Relaxed surfaces of KSn2Sb2 (R-3m)

Miller indices refer to the conventional cell with roughly a = 4.3 Å, c = 30.6 Å. A slab's termination, or an adsorbate's site, needn't be the most stable one. Unless it was free, the lattice is the bulk crystal's, which may come from another functional.

A (10-14) slab (5 K, 10 Sb and 10 Sn atoms), relaxed in r2SCAN+rVV10:
25
Lattice="4.3176 0 0 0 11.4153 0 0 0 31.2912" pbc="T T F"
Sn 1.901 1.377 8.254
K 1.57 8.708 8.474
Sb 3.616 5.738 8.604
Sn 1.424 4.058 9.576
Sb 4.078 0.167 9.784
Sb 2.313 6.393 11.17
Sn 4.177 2.382 11.743
K 2.124 9.854 12.191
Sn 4.284 5.468 13.089
Sb 2.022 1.646 13.487
Sb 0.111 8.004 14.438
Sn 2.259 4.069 15.026
K 4.172 0.005 15.648
Sn 2.259 7.355 16.271
Sb 0.111 3.42 16.859
Sb 2.022 9.778 17.809
Sn 4.284 5.956 18.208
K 2.124 1.571 19.105
Sn 4.177 9.043 19.554
Sb 2.313 5.031 20.127
Sb 4.078 11.258 21.513
Sn 1.424 7.366 21.721
Sb 3.616 5.687 22.693
K 1.57 2.717 22.823
Sn 1.901 10.048 23.043

A (0 1 -1 11) slab (6 K, 12 Sb and 12 Sn atoms), relaxed in r2SCAN+rVV10:
30
Lattice="4.3176 0 0 2.1588 17.1295 0 0 0 30.1503" pbc="T T F"
Sb 2.159 5.913 7.818
Sn 4.318 4.343 8.483
K 4.318 8.443 9.322
Sn 2.159 0.625 9.76
Sb 4.318 2.454 10.521
Sb 2.159 10.758 10.787
K 2.159 5.174 11.636
Sn 4.318 12.39 11.712
Sn 2.159 14.916 12.352
Sb 4.318 16.845 12.538
Sb 4.318 7.715 12.91
Sn 2.159 9.57 13.461
K 4.318 2.101 14.058
Sn 4.318 12.021 14.679
Sb 2.159 13.881 15.038
Sb 2.159 4.588 15.112
Sn 4.318 6.448 15.471
K 4.318 16.368 16.092
Sn 2.159 8.899 16.69
Sb 4.318 10.754 17.24
Sb 4.318 1.624 17.612
Sn 2.159 3.553 17.799
Sn 4.318 6.079 18.438
K 2.159 13.294 18.514
Sb 2.159 7.711 19.363
Sb 4.318 16.015 19.63
Sn 4.318 0.715 20.39
K 4.318 10.026 20.828
Sn 4.318 14.126 21.667
Sb 2.159 12.555 22.332

A (01-15) slab (5 K, 10 Sb and 10 Sn atoms), relaxed in r2SCAN+rVV10:
25
Lattice="4.3176 0 0 2.1588 12.0121 0 0 0 28.8384" pbc="T T F"
Sb 2.159 3.458 7.488
K 4.318 6.357 7.726
Sb 2.159 9.14 8.16
Sn 4.318 1.857 8.304
Sn 4.318 11.018 8.444
K 2.159 4.252 11.037
Sb 4.318 1.454 11.133
Sn 2.159 8.925 11.061
Sb 4.318 7.027 11.355
Sn 4.318 11.571 11.384
Sn 4.318 7.089 14.236
Sb 4.318 11.457 14.248
K 4.318 2.313 14.419
Sb 2.159 5.181 14.591
Sn 2.159 9.549 14.603
Sn 2.159 5.067 17.455
Sb 2.159 9.611 17.483
Sb 4.318 3.172 17.706
K 2.159 0.373 17.801
Sn 4.318 7.713 17.778
Sn 2.159 5.62 20.394
Sn 4.318 2.769 20.534
Sb 4.318 7.498 20.678
K 2.159 10.281 21.113
Sb 2.159 1.168 21.35

A (01-18) slab (6 K, 12 Sb and 12 Sn atoms), relaxed in r2SCAN+rVV10:
30
Lattice="4.3176 0 0 0 14.3134 0 0 0 30.9414" pbc="T T F"
Sb 2.159 6.685 7.47
Sn 0 5.186 8.279
K 0 9.35 8.585
Sb 2.159 11.859 9.6
Sn 0 13.59 10.26
Sn 2.159 1.797 10.412
Sb 0 3.762 10.678
K 2.159 6.566 11.338
Sb 0 9.166 12.233
Sn 2.159 11.084 12.432
Sn 0 13.682 13.236
Sb 2.159 1.294 13.257
K 0 3.95 14.193
Sb 2.159 6.639 14.962
Sn 0 8.565 15.055
Sn 2.159 10.932 15.886
Sb 0 12.859 15.98
K 2.159 1.234 16.748
Sb 0 3.89 17.684
Sn 2.159 5.815 17.706
Sn 0 8.414 18.509
Sb 2.159 10.331 18.709
K 0 12.932 19.603
Sb 2.159 1.422 20.264
Sn 0 3.387 20.53
Sn 2.159 5.908 20.682
Sb 0 7.639 21.342
K 2.159 10.148 22.356
Sn 2.159 -0.001 22.663
Sb 0 12.813 23.471

A (11-23) slab (12 K, 24 Sb and 24 Sn atoms), relaxed in r2SCAN+rVV10 with the first 22 atoms held:
60
Lattice="10.5673 0 0 1.764 14.852 0 0 0 28.2356" pbc="T T F"
Sn 2.692 4.701 12.005
Sn 3.574 12.127 12.005
Sn 5.23 6.91 12.48
Sn 6.112 14.336 12.48
Sb 6.052 1.791 12.779
Sb 6.934 9.217 12.779
K 8.803 3.975 13.299
K 9.685 11.401 13.299
Sb 0.987 6.158 13.819
Sb 1.869 13.584 13.819
Sn 1.81 1.04 14.118
Sn 2.692 8.466 14.118
Sn 4.348 3.249 14.593
Sn 5.23 10.675 14.593
Sb 6.052 5.557 14.891
Sb 6.934 12.983 14.891
K 7.921 0.314 15.412
K 8.803 7.74 15.412
Sb 10.672 2.498 15.932
Sb 11.554 9.924 15.932
Sn 1.81 4.806 16.23
Sn 2.692 12.232 16.23
Sn 5.045 0.13 8.322
Sb 6.928 2.221 8.281
Sn 5.109 5.161 8.277
Sn 5.647 12.05 8.399
Sb 7.167 7.398 8.541
K 9.825 4.155 8.716
K 10.607 11.426 8.864
Sb 2.342 5.96 9.331
Sb 3.122 13.234 9.362
Sn 6.014 9.602 10.036
Sn 2.744 0.681 10.323
Sn 5.028 2.921 10.377
Sb 7.65 13.028 10.352
Sn 3.517 8.199 10.471
Sb 6.949 5.481 10.676
K 8.75 0.305 10.835
K 9.832 7.562 11.072
Sb 0.91 2.425 11.64
Sb 1.721 9.915 11.732
Sn 5.08 14.406 16.632
Sn 4.308 7.002 16.703
Sb 5.176 1.761 17.007
Sb 6.127 9.242 17.006
K 7.725 4.07 17.609
K 8.663 11.486 17.593
Sb 11.485 13.639 18.002
Sb 10.785 6.433 18.099
Sn 3.542 3.652 18.332
Sn 4.212 10.84 18.334
Sn 1.001 2.192 18.739
Sn 1.662 9.273 18.658
Sb 4.941 5.852 19.258
Sb 5.328 13.241 19.338
K 8.592 14.764 19.9
Sb 10.355 4.502 20.012
K 7.939 7.517 19.958
Sb 11.254 11.694 20.09
Sn 2.698 14.272 20.196

A (13-44) slab (11 K, 22 Sb and 22 Sn atoms), relaxed in r2SCAN+rVV10 with the first 19 atoms held:
55
Lattice="11.4153 0 0 -4.8833 14.1304 0 0 0 26.5333" pbc="T T F"
Sn 8.924 2.471 11.4
Sb -3.153 10.033 11.559
Sb -0.097 4.003 11.891
Sn -0.759 11.564 12.05
K 3.266 5.086 12.239
Sn 2.407 12.739 12.427
Sb 6.629 6.17 12.587
Sb 9.685 0.14 12.919
Sn -2.392 7.702 13.078
K 1.633 1.224 13.267
Sn 0.774 8.877 13.455
Sb 4.996 2.308 13.614
Sb 3.169 10.408 13.947
Sn 7.391 3.839 14.106
K 6.532 11.492 14.294
Sn -0.859 5.014 14.483
Sb -1.52 12.576 14.642
Sb 1.536 6.546 14.974
Sn 0.874 14.107 15.134
K 3.469 6.655 7.807
Sn 0.315 12.643 8.068
Sb 9.265 4.698 8.221
Sb 6.663 7.745 8.219
Sb 9.763 1.879 8.713
Sn 7.193 0.573 8.768
K 1.693 2.552 9.034
Sb 4.83 3.689 9.15
Sn -2.294 8.639 9.247
Sb 2.994 11.946 9.684
Sn 6.935 5.411 9.8
Sn 0.507 10.181 9.772
K 6.468 12.807 9.893
Sb -1.333 13.764 10.209
Sn -0.924 6.28 10.439
Sb 1.569 7.725 10.658
Sn 5.584 1.6 10.938
K 4.884 9.02 11.076
K 4.914 7.558 15.458
Sn 9.097 0.848 15.595
Sb 8.229 8.854 15.875
Sn -0.693 10.298 16.094
Sb -0.284 2.814 16.324
K 3.33 3.772 16.64
Sn 2.863 11.167 16.733
Sb 6.804 4.633 16.849
Sn -2.124 6.397 16.762
Sn 0.677 7.94 17.286
Sb 4.968 12.889 17.383
K -3.311 14.027 17.499
Sb 4.918 0.569 17.82
Sn 7.489 1.875 17.765
Sb 3.135 8.833 18.314
Sb 0.533 11.881 18.312
Sn 9.483 3.936 18.466
K 6.329 9.923 18.726

A (11-26) slab (12 K, 24 Sb and 24 Sn atoms), relaxed in r2SCAN+rVV10 with the first 22 atoms held:
60
Lattice="11.4153 0 0 -3.266 14.5955 0 0 0 27.5002" pbc="T T F"
K 8.149 6.932 11.76
K 6.516 14.23 11.76
Sn 4.025 4.732 12.208
Sn 2.392 12.03 12.208
Sb 0.097 2.576 12.74
Sb -1.536 9.874 12.74
Sb 6.419 0.159 12.77
Sb 4.786 7.457 12.77
Sn 0.859 5.301 13.303
Sn -0.774 12.599 13.303
K 8.149 3.101 13.75
K 6.516 10.398 13.75
Sn 4.025 0.901 14.198
Sn 2.392 8.198 14.198
Sb 9.879 6.042 14.73
Sb 8.246 13.34 14.73
Sb 4.786 3.625 14.76
Sb 3.153 10.923 14.76
Sn 0.859 1.469 15.293
Sn -0.774 8.767 15.293
K 6.516 6.567 15.74
K 4.883 13.865 15.74
K 0.207 0.113 7.758
Sn 5.303 2.92 8.294
Sn 3.758 10.188 8.298
Sb 0.811 10.2 8.628
Sb 2.37 2.932 8.672
Sb 6.422 5.85 8.713
Sb 4.874 13.369 8.69
K 9.812 3.718 9.56
K 8.507 10.515 9.556
Sn 4.419 7.621 9.834
Sn 0.868 12.731 9.813
Sn 6.038 0.366 9.854
Sn 2.438 5.473 9.855
Sb 4.829 11.326 10.728
Sb -1.617 13.685 10.73
Sb 6.414 3.914 10.814
Sb 0.007 6.499 10.782
Sn 2.567 1.81 11.407
Sn 0.966 9.181 11.411
Sn 2.284 4.318 16.089
Sn 0.683 11.689 16.093
Sb 3.244 7 16.718
Sb 8.252 9.586 16.687
Sb 9.837 2.173 16.773
Sb 1.601 14.41 16.77
Sn 0.812 8.026 17.645
Sn -2.787 13.133 17.646
Sn 2.383 0.768 17.687
Sn -1.168 5.878 17.666
K 6.158 2.984 17.944
K 4.853 9.781 17.94
Sb 9.791 0.13 18.811
Sb 8.244 7.649 18.787
Sb 0.881 10.567 18.828
Sb 2.439 3.3 18.872
Sn -0.507 3.311 19.202
Sn -2.052 10.579 19.206
K 3.043 13.387 19.742

A (21-34) slab (16 K, 32 Sb and 32 Sn atoms), relaxed in r2SCAN+rVV10 with the first 30 atoms held:
80
Lattice="11.4232 0 0 -3.2638 20.8811 0 0 0 26.6803" pbc="T T F"
Sb 5.712 1.892 11.48
Sb 4.08 12.332 11.48
Sn 8.159 5.676 11.695
Sn 6.528 16.116 11.695
K -0.816 9.675 11.95
K -2.448 20.116 11.95
Sn 3.264 3.235 12.205
Sn 1.632 13.675 12.205
Sb 5.712 7.019 12.421
Sb 4.08 17.459 12.421
Sb 9.791 1.636 12.87
Sb 8.159 12.077 12.87
Sn 0.816 5.421 13.085
Sn -0.816 15.861 13.085
K 3.264 9.42 13.34
K 1.632 19.861 13.34
Sn 7.343 2.979 13.595
Sn 5.712 13.42 13.595
Sb 9.791 6.764 13.811
Sb 8.159 17.204 13.811
Sb 2.448 1.381 14.26
Sb 0.816 11.822 14.26
Sn 4.896 5.165 14.475
Sn 3.264 15.606 14.475
K 7.343 9.165 14.73
K 5.712 19.606 14.73
Sn 0 2.724 14.985
Sn -1.632 13.165 14.985
Sb 2.448 6.509 15.201
Sb 0.816 16.949 15.201
K 7.972 20.806 7.695
Sn -2.465 16.59 8.131
Sb 4.684 18.108 8.066
Sb 9.107 2.612 8.417
Sb 5.995 5.994 8.386
Sb 7.781 13.816 8.445
Sn 1.904 5.068 8.504
Sn 10.365 5.2 8.57
Sn 0.745 15.498 8.665
K 1.496 19.722 8.848
K 2.262 10.255 9.071
Sb 8.453 7.242 9.242
Sb 7.054 18.11 9.67
Sb 1.775 2.416 9.828
Sn 6.994 3.739 9.813
Sn 5.318 14.291 9.813
Sn 3.3 16.364 9.819
K 6.933 10.575 9.928
Sb 0.1 12.882 9.939
Sb -0.615 17.311 10.457
Sn 4.044 5.757 10.617
K 4.925 20.604 10.552
Sb 1.474 7.105 10.724
Sn 10.756 3.422 10.886
Sn 9.122 14.033 10.998
Sn 7.197 15.248 15.682
Sn 8.827 4.978 15.794
Sb 6.686 1.295 15.956
Sn 4.115 2.643 16.063
K -0.029 8.677 16.128
Sb 5.511 11.97 16.224
Sb 4.796 16.399 16.741
K -2.037 18.706 16.752
Sn 1.165 4.661 16.867
Sb 6.384 5.984 16.852
Sn 1.595 12.917 16.861
Sn -0.423 14.99 16.868
Sb 9.265 11.171 17.01
Sb 11.13 1.158 17.439
K 2.633 19.026 17.609
K 3.399 9.559 17.832
Sn 4.151 13.783 18.015
Sn 9.217 3.2 18.11
Sn 6.255 3.332 18.176
Sb 8.538 15.465 18.236
Sb 2.164 2.406 18.295
Sb 10.476 5.788 18.263
Sn 7.361 12.691 18.549
Sb 0.211 11.173 18.614
K 8.347 8.475 18.986

A (0 1 -1 11) slab (12 K, 24 Sb and 24 Sn atoms), relaxed in r2SCAN+rVV10:
60
Lattice="8.6351 0 0 2.1588 17.1295 0 0 0 29.0095" pbc="T T F"
K 8.626 0.324 7.726
Sb 6.502 11.922 8.387
Sb 2.135 11.957 8.427
Sn 8.644 10.161 8.711
Sn 4.314 10.386 8.939
Sb 2.208 2.549 8.984
Sb 6.419 2.549 8.986
Sn 8.631 4.099 9.924
Sn 4.314 4.195 9.941
K 8.588 14.228 10.049
K 4.369 14.265 10.015
Sn 2.106 6.636 10.57
Sn 6.527 6.646 10.555
Sb 4.311 8.52 11.01
Sb 8.639 8.59 11.072
Sb 2.155 16.647 11.194
Sb 6.48 16.691 11.195
Sn 2.15 1.405 11.671
Sn 6.484 1.41 11.677
K 2.154 11.217 12.166
K 6.48 11.188 12.169
Sn 4.323 3.82 12.895
Sn 8.629 3.812 12.894
Sb 2.157 5.675 13.299
Sb 6.478 5.69 13.288
Sb 4.331 13.729 13.539
Sb 8.623 13.716 13.541
Sn 2.153 15.611 13.894
Sn 6.483 15.647 13.875
K 8.642 8.14 14.529
K 4.311 8.163 14.481
Sn 2.164 0.692 15.115
Sn 6.47 0.656 15.134
Sb 4.33 2.587 15.468
Sb 8.622 2.573 15.47
Sb 2.161 10.627 15.711
Sb 6.475 10.612 15.721
Sn 4.323 12.491 16.116
Sn 8.63 12.483 16.115
K 2.163 5.086 16.844
K 6.473 5.115 16.841
Sn 2.167 14.898 17.338
Sn 6.468 14.892 17.332
Sb 8.631 16.742 17.815
Sb 4.321 16.786 17.815
Sb 4.313 7.713 17.937
Sb 8.641 7.783 18
Sn 2.211 9.666 18.439
Sn 6.426 9.657 18.454
K 8.584 2.038 18.995
K 4.365 2.075 18.96
Sn 8.639 12.107 19.068
Sn 4.322 12.204 19.086
Sb 2.11 13.754 20.025
Sb 6.533 13.754 20.023
Sn 8.638 5.917 20.071
Sn 4.309 6.142 20.298
Sb 2.182 4.346 20.583
Sb 6.45 4.381 20.623
K 4.327 15.978 21.283

A (2 0 -2 17) slab (16 K, 32 Sb and 32 Sn atoms), relaxed in r2SCAN+rVV10 with the first 30 atoms held:
80
Lattice="8.6351 0 0 -2.1588 29.5087 0 0 0 25.9698" pbc="T T F"
Sn 2.159 12.432 11.072
Sn 6.476 12.432 11.072
Sb 2.159 22.331 11.603
Sb 6.476 22.331 11.603
K 2.159 18.782 11.684
K 6.476 18.782 11.684
Sb 2.159 15.232 11.764
Sb 6.476 15.232 11.764
Sn 2.159 25.131 12.296
Sn 6.476 25.131 12.296
Sn 2.159 28.528 12.373
Sn 6.476 28.528 12.373
Sb 0 8.919 12.905
Sb 4.318 8.919 12.905
K 0 5.37 12.985
K 4.318 5.37 12.985
Sb 0 1.82 13.065
Sb 4.318 1.82 13.065
Sn 0 11.72 13.597
Sn 4.318 11.72 13.597
Sn 0 15.116 13.674
Sn 4.318 15.116 13.674
Sb 0 25.016 14.206
Sb 4.318 25.016 14.206
K 0 21.466 14.286
K 4.318 21.466 14.286
Sb 0 17.917 14.366
Sb 4.318 17.917 14.366
Sn 0 27.816 14.898
Sn 4.318 27.816 14.898
K 6.226 27.897 7.715
Sn 4.319 6.854 8.114
Sn -0.007 6.877 8.159
Sb 5.026 24.508 8.184
Sb 3.573 19.732 8.416
Sb 0.896 27.034 8.385
Sb 0.732 19.594 8.682
Sn 4.288 9.745 9.03
Sn 0.019 9.755 9.026
Sb -0.005 12.515 9.043
K 0.055 16.022 9.013
K 4.307 16.093 9.044
Sb 4.306 12.526 9.061
Sn -0.922 24.977 9.534
Sn 0.036 22.179 9.705
Sn 4.309 22.129 9.783
Sn 3.304 26.19 9.772
Sb 2.172 6.317 10.024
Sb 6.461 6.309 10.031
K 6.44 2.709 10.307
K 2.155 2.806 10.292
Sb 4.29 28.787 10.428
Sb 0.041 28.936 10.368
Sn 2.161 9.041 11.043
Sn 6.466 9.067 11.022
Sn 2.156 1.698 14.927
Sn 6.486 1.672 14.948
Sb 6.504 11.46 15.542
Sb 2.117 11.312 15.601
K 2.163 7.933 15.677
K 6.512 8.03 15.663
Sb 2.145 4.422 15.946
Sb 6.492 4.43 15.939
Sn 7.49 14.058 16.198
Sn 6.485 18.119 16.186
Sn 2.122 18.069 16.264
Sn 3.081 15.271 16.436
Sn 0.03 0.995 16.939
Sn 4.299 0.984 16.944
K 6.487 24.155 16.926
Sb 2.164 27.733 16.927
Sb 6.488 27.722 16.909
K 2.104 24.226 16.957
Sb 1.427 20.654 17.288
Sb 1.263 13.214 17.585
Sb -1.414 20.516 17.553
Sn 4.324 3.863 17.811
Sb 5.767 15.74 17.786
Sn -0.001 3.885 17.856
K 4.568 12.351 18.255

A (0001) slab (2 K, 4 Sb and 4 Sn atoms), relaxed in r2SCAN+rVV10:
10
Lattice="4.3176 0 0 -2.1588 3.7391 0 0 0 33.7893" pbc="T T F"
Sn 0 0 7.903
Sb 2.159 1.246 9.306
K 0 2.493 11.783
Sb 0 0 14.297
Sn 2.159 1.246 15.746
Sn 0 2.493 18.043
Sb 0 0 19.492
K 2.159 1.246 22.006
Sb 0 2.493 24.483
Sn 0 0 25.886

A (1 1 -2 15) slab (7 K, 14 Sb and 14 Sn atoms), relaxed in r2SCAN+rVV10:
35
Lattice="7.4782 0 0 -1.2464 14.8984 0 0 0 25.1753" pbc="T T F"
Sb 1.344 12.091 7.72
K 2.563 0.975 7.978
Sn 6.524 10.226 8.118
Sb 3.804 4.197 8.482
Sn 4.841 6.834 8.61
Sb 3.601 11.126 9.18
K 5.096 14.205 9.483
Sn 2.609 8.495 9.805
Sb 0.022 2.574 9.95
Sn 1.495 5.073 9.95
Sb 0.011 9.376 10.691
Sn 5.007 3.599 11.069
Sn 6.331 6.792 11.196
K 1.234 12.66 11.247
Sb 3.737 1.01 11.428
Sb 3.85 7.851 12.326
Sn 1.155 1.855 12.461
K 4.985 11.028 12.588
Sn 2.584 5.304 12.714
Sb 6.121 14.206 12.85
Sb 0.002 6.148 13.747
K 1.258 9.397 13.928
Sn 4.886 0.366 13.979
Sn 6.21 3.559 14.106
Sb 2.482 12.681 14.485
Sn 2.245 2.086 15.226
Sb 3.717 4.585 15.225
Sn -0.116 13.562 15.37
K 4.875 7.852 15.693
Sb 6.37 10.931 15.996
Sn 6.377 0.324 16.566
Sb -0.065 2.962 16.693
Sn 3.447 11.831 17.058
K 1.176 6.184 17.198
Sb 1.149 9.966 17.455
